Relaxed structures: P212121 BaGeO3(001) on R-3m Sb2Te3(0001)

5 cells of BaGeO3(001) on 8 of Sb2Te3(0001), with [110] along [10-10]; the film is strained by +1.4% and −4.3% in the plane and +1.6% along its normal. The learned potential PET-MAD placed the film on the substrate, for up to three pairs of terminations. DFT then relaxed up to 6 Å on each side of the interface, with the rest of the substrate held and the rest of the film rigid, and the same atoms of each slab alone.

The interface (30 Ba, 30 Ge, 90 O, 48 Sb and 72 Te atoms), relaxed in r2SCAN+rVV10:
270
Lattice="0 7.4168 0 -17.1283 0 0 0 0 61.44" pbc="T T F"
Te -17.124 0 6.523
Te -12.841 0 6.523
Te -8.559 0 6.523
Te -4.277 0 6.523
Te -14.982 3.709 6.523
Te -10.7 3.709 6.523
Te -6.418 3.709 6.523
Te -2.136 3.709 6.523
Sb -14.983 1.239 8.214
Sb -10.701 1.239 8.214
Sb -6.419 1.239 8.214
Sb -2.137 1.239 8.214
Sb -17.124 4.948 8.214
Sb -12.842 4.948 8.214
Sb -8.56 4.948 8.214
Sb -4.278 4.948 8.214
Te -17.126 2.474 10.186
Te -12.844 2.474 10.186
Te -8.562 2.474 10.186
Te -4.28 2.474 10.186
Te -14.985 6.183 10.186
Te -10.703 6.183 10.186
Te -6.421 6.183 10.186
Te -2.139 6.183 10.186
Sb -12.846 0 12.154
Sb -8.564 0 12.154
Sb -4.282 0 12.154
Sb 0 0 12.154
Sb -14.987 3.708 12.154
Sb -10.705 3.708 12.154
Sb -6.423 3.708 12.154
Sb -2.141 3.708 12.154
Te -14.987 1.236 13.855
Te -10.705 1.236 13.855
Te -6.423 1.236 13.855
Te -2.141 1.236 13.855
Te -12.846 4.944 13.855
Te -8.564 4.944 13.855
Te -4.282 4.944 13.855
Te 0 4.944 13.855
Te -12.846 2.472 16.884
Te -8.564 2.472 16.884
Te -4.282 2.472 16.884
Te 0 2.472 16.884
Te -14.987 6.181 16.884
Te -10.705 6.181 16.884
Te -6.423 6.181 16.884
Te -2.141 6.181 16.884
Sb -12.846 0 18.585
Sb -8.564 0 18.585
Sb -4.282 0 18.585
Sb 0 0 18.585
Sb -14.987 3.708 18.585
Sb -10.705 3.708 18.585
Sb -6.423 3.708 18.585
Sb -2.141 3.708 18.585
Te -14.987 1.236 20.559
Te -10.705 1.236 20.559
Te -6.423 1.236 20.559
Te -2.141 1.236 20.559
Te -12.846 4.944 20.559
Te -8.564 4.944 20.559
Te -4.282 4.944 20.559
Te 0 4.944 20.559
Sb -12.846 2.472 22.532
Sb -8.564 2.472 22.532
Sb -4.282 2.472 22.532
Sb 0 2.472 22.532
Sb -14.987 6.181 22.532
Sb -10.705 6.181 22.532
Sb -6.423 6.181 22.532
Sb -2.141 6.181 22.532
Te -12.846 0 24.234
Te -8.564 0 24.234
Te -4.282 0 24.234
Te 0 0 24.234
Te -14.987 3.708 24.234
Te -10.705 3.708 24.234
Te -6.423 3.708 24.234
Te -2.141 3.708 24.234
Te -14.987 1.236 27.262
Te -10.705 1.236 27.262
Te -6.423 1.236 27.262
Te -2.141 1.236 27.262
Te -12.846 4.944 27.262
Te -8.564 4.944 27.262
Te -4.282 4.944 27.262
Te 0 4.944 27.262
Sb -12.846 2.472 28.964
Sb -8.564 2.472 28.964
Sb -4.282 2.472 28.964
Sb 0 2.472 28.964
Sb -14.987 6.181 28.964
Sb -10.705 6.181 28.964
Sb -6.423 6.181 28.964
Sb -2.141 6.181 28.964
Te -14.983 3.699 30.931
Te -10.724 3.713 30.928
Te -12.864 7.407 30.905
Te -17.124 0.003 30.964
Te -8.56 0.006 30.962
Te -6.414 3.707 30.974
Te -2.137 3.693 30.962
Te -4.281 7.397 30.959
Sb -10.744 1.221 32.946
Sb -6.42 1.181 32.878
Sb -14.983 1.269 32.926
Sb -8.632 4.92 32.879
Sb -0.022 4.997 32.944
Sb -2.136 1.237 32.96
Sb -12.828 4.938 32.95
Sb -4.242 4.886 32.952
Te -6.45 6.105 34.547
Te -8.588 2.425 34.552
Te 0 2.483 34.593
Te -15.006 6.188 34.625
Te -4.273 2.433 34.666
Te -12.846 2.491 34.68
Te -10.714 6.198 34.65
Te -2.099 6.179 34.672
O -13.97 1.02 37.473
O -7.125 2.544 37.522
O -0.277 4.051 37.467
O -3.699 7.017 37.468
O -10.548 5.44 37.556
Ba -2.868 4.205 37.93
Ba -16.563 1.181 37.983
Ba -9.725 2.72 38.01
Ba -13.151 5.663 37.954
Ba -6.279 7.224 37.994
O -8.805 0.315 38.584
O -1.93 1.819 38.577
O -12.238 3.269 38.596
O -5.364 4.805 38.597
O -15.628 6.237 38.638
Ge -2.761 0.317 38.697
Ge -13.047 1.755 38.705
Ge -6.181 3.297 38.723
Ge -16.468 4.734 38.712
Ge -9.603 6.218 38.744
O -11.718 0.558 39.061
O -4.849 2.098 39.076
O -15.162 3.51 39.054
O -8.271 5.032 39.099
O -1.436 6.529 39.053
O -3.451 0.239 40.381
O -13.737 1.676 40.386
O -6.853 3.205 40.417
O -0.038 4.659 40.391
O -10.292 6.161 40.425
Ge -4.869 1.321 40.698
Ge -15.161 2.751 40.685
Ge -8.287 4.26 40.721
O -2.74 4.589 40.708
Ge -1.46 5.744 40.671
O -13.006 6.05 40.741
Ge -11.737 7.216 40.692
O -6.15 0.169 40.769
O -16.437 1.595 40.753
O -9.567 3.106 40.783
Ba -8.544 0.675 41.539
Ba -1.69 2.18 41.509
Ba -11.976 3.633 41.524
Ba -5.105 5.156 41.514
Ba -15.399 6.591 41.525
O -11.338 0.831 42.009
O -4.447 2.328 42.026
O -14.749 3.777 42.002
O -7.881 5.293 42.034
O -1.055 6.751 42.005
O -14.797 0.214 43.902
O -7.946 1.697 43.902
O -1.095 3.18 43.902
O -11.372 4.664 43.902
O -4.52 6.147 43.902
Ba -12.121 0.103 44.401
Ba -5.269 1.586 44.401
Ba -15.546 3.069 44.401
Ba -8.695 4.553 44.401
Ba -1.844 6.036 44.401
O -2.773 0.992 45.078
O -13.05 2.476 45.078
O -6.198 3.959 45.078
O -16.475 5.442 45.078
O -9.624 6.926 45.078
Ge -8.823 1.026 45.223
Ge -1.971 2.51 45.223
Ge -12.248 3.993 45.223
Ge -5.397 5.476 45.223
Ge -15.674 6.96 45.223
O -16.948 0.782 45.564
O -10.097 2.265 45.564
O -3.246 3.749 45.564
O -13.522 5.232 45.564
O -6.671 6.715 45.564
O -8.098 1.131 46.872
O -1.246 2.614 46.872
O -11.524 4.098 46.872
O -4.672 5.581 46.872
O -14.949 7.064 46.872
Ge -6.679 0.054 47.205
Ge -16.956 1.538 47.205
Ge -10.105 3.021 47.205
Ge -3.253 4.504 47.205
Ge -13.53 5.988 47.205
O -5.429 1.23 47.331
O -15.706 2.713 47.331
O -8.855 4.196 47.331
O -2.003 5.68 47.331
O -12.28 7.163 47.331
Ba -3.027 0.671 48.036
Ba -13.304 2.154 48.036
Ba -6.452 3.638 48.036
Ba -16.729 5.121 48.036
Ba -9.878 6.604 48.036
O -0.25 0.494 48.508
O -10.527 1.977 48.508
O -3.676 3.461 48.508
O -13.953 4.944 48.508
O -7.101 6.427 48.508
O -13.936 1.201 50.406
O -7.085 2.684 50.406
O -0.233 4.168 50.406
O -10.51 5.651 50.406
O -3.659 7.135 50.406
Ba -16.581 1.241 50.92
Ba -9.729 2.724 50.92
Ba -2.878 4.207 50.92
Ba -13.155 5.691 50.92
Ba -6.303 7.174 50.92
Ge -2.767 0.318 51.746
O -8.79 0.35 51.676
Ge -13.044 1.801 51.746
O -1.939 1.834 51.676
O -12.216 3.317 51.676
Ge -6.193 3.284 51.746
Ge -16.47 4.768 51.746
O -5.365 4.801 51.676
O -15.642 6.284 51.676
Ge -9.619 6.251 51.746
O -11.784 0.544 52.035
O -4.932 2.027 52.035
O -15.209 3.511 52.035
O -8.358 4.994 52.035
O -1.507 6.477 52.035
O -3.505 0.215 53.382
O -13.782 1.699 53.382
O -6.931 3.182 53.382
O -0.079 4.665 53.382
O -10.356 6.149 53.382
Ge -4.902 1.347 53.726
Ge -15.179 2.831 53.726
Ge -8.327 4.314 53.726
Ge -1.476 5.797 53.726
Ge -11.753 7.281 53.726
O -6.156 0.183 53.87
O -16.433 1.666 53.87
O -9.581 3.15 53.87
O -2.73 4.633 53.87
O -13.007 6.116 53.87
Ba -8.572 0.664 54.483
Ba -1.721 2.147 54.483
Ba -11.998 3.631 54.483
Ba -5.146 5.114 54.483
Ba -15.423 6.597 54.483
O -11.244 0.985 54.902
O -4.393 2.468 54.902
O -14.67 3.952 54.902
O -7.818 5.435 54.902
O -0.967 6.918 54.902

The strained slab of P212121 BaGeO3(001) alone (30 Ba, 30 Ge and 90 O atoms), relaxed in r2SCAN+rVV10:
150
Lattice="0 7.4168 0 -17.1283 0 0 0 0 30.72" pbc="T T F"
O -13.99 1.03 6.654
O -7.139 2.514 6.654
O -0.287 3.997 6.654
O -10.564 5.48 6.654
O -3.713 6.964 6.654
Ba -16.571 1.258 7.107
Ba -9.719 2.742 7.107
Ba -2.868 4.225 7.107
Ba -13.145 5.708 7.107
Ba -6.294 7.192 7.107
O -8.807 0.325 7.706
O -1.956 1.808 7.706
O -12.233 3.292 7.706
O -5.382 4.775 7.706
O -15.659 6.258 7.706
Ge -2.77 0.3 7.854
Ge -13.047 1.784 7.854
Ge -6.196 3.267 7.854
Ge -16.473 4.75 7.854
Ge -9.621 6.234 7.854
O -11.711 0.593 8.21
O -4.859 2.076 8.21
O -15.136 3.559 8.21
O -8.285 5.043 8.21
O -1.434 6.526 8.21
O -3.442 0.238 9.546
O -13.719 1.721 9.546
O -6.867 3.204 9.546
O -0.016 4.688 9.546
O -10.293 6.171 9.546
Ge -4.875 1.302 9.832
Ge -15.152 2.786 9.832
Ge -8.301 4.269 9.832
Ge -1.45 5.753 9.832
Ge -11.727 7.236 9.832
O -6.153 0.143 9.87
O -16.43 1.626 9.87
O -9.579 3.11 9.87
O -2.728 4.593 9.87
O -13.005 6.076 9.87
Ba -8.54 0.688 10.661
Ba -1.689 2.171 10.661
Ba -11.966 3.655 10.661
Ba -5.115 5.138 10.661
Ba -15.392 6.622 10.661
O -11.323 0.834 11.159
O -4.472 2.318 11.159
O -14.749 3.801 11.159
O -7.897 5.284 11.159
O -1.046 6.768 11.159
O -14.786 0.199 13.049
O -7.935 1.682 13.049
O -1.084 3.166 13.049
O -11.361 4.649 13.049
O -4.509 6.132 13.049
Ba -12.11 0.088 13.547
Ba -5.258 1.571 13.547
Ba -15.535 3.054 13.547
Ba -8.684 4.538 13.547
Ba -1.833 6.021 13.547
O -2.762 0.977 14.224
O -13.039 2.461 14.224
O -6.187 3.944 14.224
O -16.464 5.428 14.224
O -9.613 6.911 14.224
Ge -8.812 1.011 14.369
Ge -1.96 2.495 14.369
Ge -12.237 3.978 14.369
Ge -5.386 5.461 14.369
Ge -15.663 6.945 14.369
O -16.937 0.767 14.711
O -10.086 2.251 14.711
O -3.235 3.734 14.711
O -13.511 5.217 14.711
O -6.66 6.701 14.711
O -8.087 1.116 16.018
O -1.236 2.599 16.018
O -11.512 4.083 16.018
O -4.661 5.566 16.018
O -14.938 7.049 16.018
Ge -6.668 0.039 16.352
Ge -16.945 1.523 16.352
Ge -10.094 3.006 16.352
Ge -3.242 4.489 16.352
Ge -13.519 5.973 16.352
O -5.418 1.215 16.478
O -15.695 2.698 16.478
O -8.844 4.181 16.478
O -1.992 5.665 16.478
O -12.27 7.148 16.478
Ba -3.016 0.656 17.183
Ba -13.293 2.139 17.183
Ba -6.441 3.623 17.183
Ba -16.718 5.106 17.183
Ba -9.867 6.589 17.183
O -0.239 0.479 17.654
O -10.516 1.962 17.654
O -3.665 3.446 17.654
O -13.941 4.929 17.654
O -7.09 6.412 17.654
O -13.925 1.186 19.552
O -7.074 2.67 19.552
O -0.222 4.153 19.552
O -10.499 5.636 19.552
O -3.648 7.12 19.552
Ba -16.57 1.226 20.067
Ba -9.718 2.709 20.067
Ba -2.867 4.192 20.067
Ba -13.144 5.676 20.067
Ba -6.293 7.159 20.067
O -8.779 0.336 20.823
O -1.928 1.819 20.823
O -12.205 3.302 20.823
O -5.354 4.786 20.823
O -15.63 6.269 20.823
Ge -2.756 0.303 20.893
Ge -13.033 1.786 20.893
Ge -6.182 3.269 20.893
Ge -16.459 4.753 20.893
Ge -9.608 6.236 20.893
O -11.773 0.529 21.181
O -4.921 2.012 21.181
O -15.198 3.496 21.181
O -8.347 4.979 21.181
O -1.496 6.462 21.181
O -3.494 0.201 22.529
O -13.771 1.684 22.529
O -6.92 3.167 22.529
O -0.068 4.651 22.529
O -10.345 6.134 22.529
Ge -4.891 1.332 22.873
Ge -15.168 2.816 22.873
Ge -8.316 4.299 22.873
Ge -1.465 5.782 22.873
Ge -11.742 7.266 22.873
O -6.145 0.168 23.016
O -16.422 1.651 23.016
O -9.57 3.135 23.016
O -2.719 4.618 23.016
O -12.996 6.101 23.016
Ba -8.561 0.649 23.63
Ba -1.71 2.132 23.63
Ba -11.987 3.616 23.63
Ba -5.135 5.099 23.63
Ba -15.412 6.582 23.63
O -11.233 0.97 24.049
O -4.382 2.453 24.049
O -14.659 3.937 24.049
O -7.807 5.42 24.049
O -0.956 6.904 24.049
